Relaxed surfaces of HgZn2Te3 (Cmc21)

Miller indices refer to the conventional cell with roughly a = 13.3 Å, b = 7.7 Å, c = 7.3 Å. A slab's termination, or an adsorbate's site, needn't be the most stable one. Unless it was free, the lattice is the bulk crystal's, which may come from another functional.

A (110) slab (4 Hg, 12 Te and 8 Zn atoms), relaxed in r2SCAN:
24
Lattice="7.2638 0 0 0 7.6446 0 0 0 25.3014" pbc="T T F"
Te 1.002 7.238 6.986
Te 4.383 4.395 7.052
Hg 7.009 4.895 7.717
Zn 3.386 6.66 7.744
Zn 0.095 0.615 9.224
Te 4.676 0.712 9.232
Zn 3.694 3.2 9.285
Te 1.028 3.099 9.481
Te 0.849 6.935 11.41
Te 4.667 4.308 11.506
Hg 3.694 6.983 11.547
Zn 0.066 4.402 11.583
Zn 3.698 3.242 13.718
Hg 0.062 0.661 13.755
Te 1.035 3.337 13.795
Te 4.481 0.709 13.891
Te 4.66 4.546 15.821
Zn 0.062 4.445 16.016
Te 1.044 6.933 16.07
Zn 3.727 7.029 16.077
Zn 7.018 0.985 17.558
Hg 3.377 2.75 17.584
Te 0.751 3.25 18.249
Te 4.634 0.406 18.315

A (100) slab (4 Hg, 12 Te and 8 Zn atoms), relaxed in r2SCAN with the first 8 atoms held:
24
Lattice="7.2638 0 0 0 7.6501 0 0 0 25.2544" pbc="T T F"
Te 4.612 1.206 11.421
Te 0.98 6.444 11.421
Zn 0.006 1.253 11.506
Zn 3.638 6.397 11.506
Te 0.785 2.418 13.749
Hg 3.62 2.499 13.749
Te 4.417 5.232 13.749
Hg 7.252 5.151 13.749
Te 4.354 1.558 6.962
Te 0.722 6.092 6.962
Hg 6.932 0.887 7.671
Hg 3.301 6.763 7.671
Zn 3.666 2.527 9.305
Zn 0.034 5.123 9.305
Te 0.985 2.627 9.461
Te 4.617 5.023 9.461
Zn 0.032 1.318 16.048
Zn 3.664 6.332 16.048
Te 4.621 1.179 16.066
Te 0.989 6.471 16.066
Zn 3.38 2.952 17.509
Zn 7.012 4.699 17.509
Te 0.937 2.529 18.191
Te 4.569 5.121 18.191

A (010) slab (6 Hg, 18 Te and 12 Zn atoms), relaxed in r2SCAN:
36
Lattice="7.2638 0 0 0 13.2376 0 0 0 23.3236" pbc="T T F"
Te 4.569 2.367 6.92
Te 4.569 10.871 6.92
Te 4.307 6.619 7.081
Zn 6.92 2.208 7.847
Zn 6.92 11.03 7.847
Hg 6.891 6.619 7.888
Hg 3.916 0 8.266
Te 0.917 0 8.359
Zn 3.795 4.398 8.409
Zn 3.795 8.84 8.409
Te 1.053 4.293 8.575
Te 1.053 8.945 8.575
Te 4.678 4.299 10.919
Te 4.678 8.938 10.919
Hg 0.053 0 11.112
Te 4.477 0 11.088
Zn 0.079 4.379 11.061
Zn 0.079 8.858 11.061
Te 0.845 6.619 12.235
Hg 3.684 6.619 12.212
Zn 3.71 2.239 12.262
Zn 3.71 10.998 12.262
Te 1.046 2.32 12.405
Te 1.046 10.918 12.405
Te 4.685 2.326 14.748
Te 4.685 10.911 14.748
Zn 0.163 2.221 14.914
Zn 0.163 11.016 14.914
Te 4.549 6.619 14.965
Hg 0.284 6.619 15.057
Hg 3.259 0 15.435
Zn 3.289 4.411 15.477
Zn 3.289 8.827 15.477
Te 0.676 0 16.242
Te 0.937 4.252 16.404
Te 0.937 8.986 16.404

A (310) slab (6 Hg, 18 Te and 12 Zn atoms), relaxed in r2SCAN:
36
Lattice="7.2638 0 0 0 13.2472 0 0 0 23.3206" pbc="T T F"
Te 0.678 5.366 6.888
Te 0.936 10.071 6.923
Te 0.933 1.104 7.12
Hg 3.224 5.502 7.811
Zn 3.333 1.073 7.926
Zn 3.288 10.001 7.855
Hg 0.26 7.744 8.333
Te 4.691 12.142 8.348
Zn 0.161 3.269 8.404
Zn 0.178 12.151 8.351
Te 4.682 3.203 8.575
Te 4.545 7.846 8.581
Te 1.044 3.437 10.913
Te 0.855 12.026 10.918
Zn 3.709 3.357 11.056
Te 1.036 7.721 11.1
Zn 3.701 7.724 11.103
Hg 3.697 12.1 11.068
Zn 0.069 5.523 12.217
Te 4.668 5.527 12.221
Hg 0.065 1.147 12.252
Zn 0.078 9.891 12.264
Te 4.487 1.221 12.402
Te 4.676 9.81 12.407
Te 0.913 5.401 14.74
Te 1.05 10.044 14.746
Zn 3.793 9.979 14.916
Te 1.059 1.106 14.973
Zn 3.81 1.097 14.97
Hg 3.892 5.503 14.988
Zn 6.965 12.175 15.395
Zn 6.92 3.246 15.465
Hg 6.856 7.745 15.509
Te 4.565 12.143 16.201
Te 4.568 3.176 16.398
Te 4.31 7.882 16.433
